Relaxed surfaces of Nb6Mn6ZnGaSi4 (P-62m)

Miller indices refer to the conventional cell with roughly a = 6.6 Å, c = 7.2 Å. A slab's termination, or an adsorbate's site, needn't be the most stable one. Unless it was free, the lattice is the bulk crystal's, which may come from another functional.

A (11-22) slab (5 Ga, 30 Mn, 30 Nb, 20 Si and 5 Zn atoms, net moment 79.6 μB), relaxed in r2SCAN with the first 30 atoms held:
90
Lattice="9.7223 0 0 0 11.4383 0 0 0 25.6858" pbc="T T F"
Nb 4.299 2.391 10.826
Nb 9.159 3.326 10.828
Nb 9.159 8.113 10.828
Nb 4.299 9.047 10.826
Si 1.684 1.906 11.024
Si 6.547 3.813 11.026
Si 6.547 7.626 11.026
Si 1.684 9.532 11.024
Mn 5.391 0 12.249
Ga 7.855 0 12.237
Zn 2.994 5.719 12.237
Mn 0.553 5.719 12.271
Nb 2.626 0 12.634
Nb 7.489 5.719 12.632
Mn 0.025 1.457 12.841
Mn 4.863 4.262 12.82
Mn 4.863 7.176 12.82
Mn 0.025 9.981 12.841
Nb 2.056 3.328 13.25
Nb 2.056 8.11 13.25
Nb 6.916 2.394 13.251
Nb 6.916 9.045 13.251
Si 4.304 1.906 13.449
Si 9.163 3.813 13.447
Si 9.163 7.626 13.447
Si 4.304 9.532 13.449
Zn 0.751 0 14.66
Mn 8.032 0 14.694
Mn 3.148 5.719 14.673
Ga 5.612 5.719 14.66
Zn 7.567 5.719 7.024
Ga 2.674 0 7.097
Mn 0.248 0 7.504
Mn 5.156 5.719 7.547
Mn 4.598 1.416 7.912
Mn 9.486 4.303 7.9
Mn 9.486 7.136 7.9
Mn 4.598 10.022 7.912
Nb 7.139 0 8.064
Nb 2.268 5.719 8.083
Si 8.787 1.983 8.445
Si 8.787 9.456 8.445
Nb 1.706 2.296 8.483
Nb 6.545 3.411 8.492
Si 3.911 3.74 8.454
Si 3.911 7.698 8.454
Nb 6.545 8.027 8.492
Nb 1.706 9.142 8.483
Mn 7.504 5.719 9.629
Mn 2.692 0 9.716
Zn 5.131 0 9.859
Ga 0.239 5.719 9.88
Nb 9.714 0 10.233
Nb 4.84 5.719 10.248
Mn 7.098 1.445 10.323
Mn 7.098 9.994 10.323
Mn 2.242 4.279 10.35
Mn 2.242 7.16 10.35
Nb 5.207 0 15.082
Nb 0.345 5.719 15.084
Mn 2.665 1.42 15.315
Mn 7.541 4.296 15.34
Mn 7.541 7.143 15.34
Mn 2.665 10.018 15.315
Nb 9.552 2.392 15.63
Nb 4.69 3.319 15.632
Nb 4.69 8.119 15.632
Nb 9.552 9.046 15.63
Si 6.929 1.893 15.8
Si 2.071 3.82 15.796
Si 2.071 7.618 15.796
Si 6.929 9.545 15.8
Mn 0.883 0 17.16
Mn 5.758 5.719 17.176
Ga 3.344 0 17.339
Zn 8.213 5.719 17.328
Nb 7.904 0 17.389
Nb 3.045 5.719 17.382
Mn 5.332 1.432 17.721
Mn 0.452 4.289 17.696
Mn 0.452 7.149 17.696
Mn 5.332 10.006 17.721
Nb 2.458 2.484 17.895
Nb 7.318 3.24 17.893
Nb 7.318 8.198 17.893
Nb 2.458 8.954 17.895
Si 9.573 1.933 18.303
Si 4.706 3.787 18.303
Si 4.706 7.652 18.303
Si 9.573 9.505 18.303

A (10-11) slab (3 Ga, 18 Mn, 18 Nb, 12 Si and 3 Zn atoms, net moment 47.3 μB), relaxed in r2SCAN with the first 18 atoms held:
54
Lattice="6.6039 0 0 3.3019 9.1444 0 0 0 27.4328" pbc="T T F"
Si 6.604 4.576 11.853
Nb 7.986 6.854 11.86
Zn 3.302 1.991 12.224
Nb 7.145 1.991 12.224
Mn 2.461 4.282 12.192
Mn 5.763 8.844 12.255
Nb 4.684 6.271 12.587
Si 3.302 8.55 12.595
Mn 4.985 3.37 13.329
Nb 4.682 0.495 14.089
Si 6.604 7.358 14.082
Mn 9.064 7.09 14.443
Mn 2.461 2.459 14.467
Ga 3.302 4.774 14.455
Nb 7.142 4.774 14.455
Si 6.604 2.191 14.828
Nb 4.682 9.054 14.82
Mn 4.985 6.178 15.58
Si 3.286 8.153 7.345
Zn 6.862 5.496 7.422
Nb 1.354 1.211 7.65
Mn 5.744 7.847 7.675
Mn 5.79 3.286 7.839
Nb 3.915 5.569 7.936
Si 3.323 2.949 8.038
Nb 4.762 0.71 8.266
Mn 8.327 6.97 8.827
Nb 8.003 4.09 9.618
Si 6.59 1.802 9.707
Mn 5.805 5.91 9.8
Mn 2.465 1.505 9.952
Nb 3.843 8.347 10.041
Ga 6.576 8.282 9.989
Nb 4.659 3.471 10.407
Si 3.312 5.769 10.398
Mn 4.96 0.567 11.109
Si 3.291 0.982 16.281
Nb 4.67 3.278 16.299
Nb 7.152 7.558 16.646
Zn 3.322 7.623 16.683
Mn 5.783 0.796 16.792
Mn 2.488 5.282 16.753
Si 6.608 4.958 16.978
Nb 1.401 2.663 17.075
Mn 4.987 8.994 17.974
Nb 4.785 6.093 18.417
Nb 3.905 1.207 18.741
Si 3.436 3.863 18.664
Mn 5.88 3.508 18.901
Mn 9.059 7.95 18.96
Nb 7.946 5.454 19.082
Ga 6.54 1.125 19.294
Si 6.623 7.753 19.334
Mn 1.727 2.663 19.922

A (0001) slab (2 Ga, 12 Mn, 12 Nb, 8 Si and 2 Zn atoms, net moment 33.2 μB), relaxed in r2SCAN with the first 18 atoms held:
36
Lattice="6.6039 0 0 -3.3019 5.7191 0 0 0 27.2823" pbc="T T F"
Ga 0 0 10.958
Nb 3.84 0 10.958
Nb 1.382 2.394 10.958
Nb -1.92 3.326 10.958
Si 3.302 1.906 12.74
Si 0 3.813 12.74
Mn 1.683 0 12.757
Mn -0.841 1.457 12.757
Mn 2.461 4.262 12.757
Zn 0 0 14.525
Nb 3.843 0 14.525
Nb 1.38 2.391 14.525
Nb -1.921 3.328 14.525
Mn 1.683 0 16.293
Mn -0.841 1.457 16.293
Si 3.302 1.906 16.31
Si 0 3.813 16.31
Mn 2.461 4.262 16.293
Zn 0 0 7.009
Nb 3.914 0 7.623
Nb 1.345 2.329 7.623
Nb -1.957 3.39 7.623
Mn 1.649 0 9.027
Mn -0.825 1.428 9.027
Mn 2.477 4.291 9.027
Si 3.302 1.906 9.223
Si 0 3.813 9.223
Ga 0 0 18.147
Nb 3.836 0 18.077
Nb 1.384 2.397 18.077
Nb -1.918 3.322 18.077
Si 3.302 1.906 19.847
Si 0 3.813 19.847
Mn 1.736 0 19.929
Mn -0.868 1.503 19.929
Mn 2.434 4.216 19.929

A (10-10) slab (2 Ga, 12 Mn, 12 Nb, 8 Si and 2 Zn atoms, net moment 32.9 μB), relaxed in r2SCAN with the first 14 atoms held:
36
Lattice="6.6039 0 0 0 7.1352 0 0 0 24.7609" pbc="T T F"
Nb 4.682 0 10.718
Nb 4.684 3.568 10.716
Si 0 1.785 11.203
Si 0 5.35 11.203
Mn 2.461 1.768 11.652
Mn 2.461 5.367 11.652
Nb 0.541 0 13.109
Zn 3.302 0 13.109
Mn 4.985 1.768 13.109
Nb 0.538 3.568 13.109
Ga 3.302 3.568 13.109
Mn 4.985 5.367 13.109
Mn 2.461 1.768 14.566
Mn 2.461 5.367 14.566
Zn 0.107 0 7.07
Ga 6.531 3.568 7.148
Mn 1.779 1.851 7.448
Mn 1.779 5.284 7.448
Nb 3.828 0 7.591
Nb 3.849 3.568 7.593
Mn 5.781 1.692 8.739
Mn 5.781 5.443 8.739
Si 3.33 1.788 9.369
Si 3.33 5.347 9.369
Nb 1.363 0 9.737
Nb 1.361 3.568 9.755
Si 0.005 1.783 14.998
Si 0.005 5.353 14.998
Nb 4.695 0 15.529
Nb 4.699 3.568 15.524
Nb 1.403 0 16.346
Nb 1.409 3.568 16.336
Si 3.297 1.787 16.929
Si 3.297 5.349 16.929
Mn 5.866 1.79 17.429
Mn 5.866 5.345 17.429
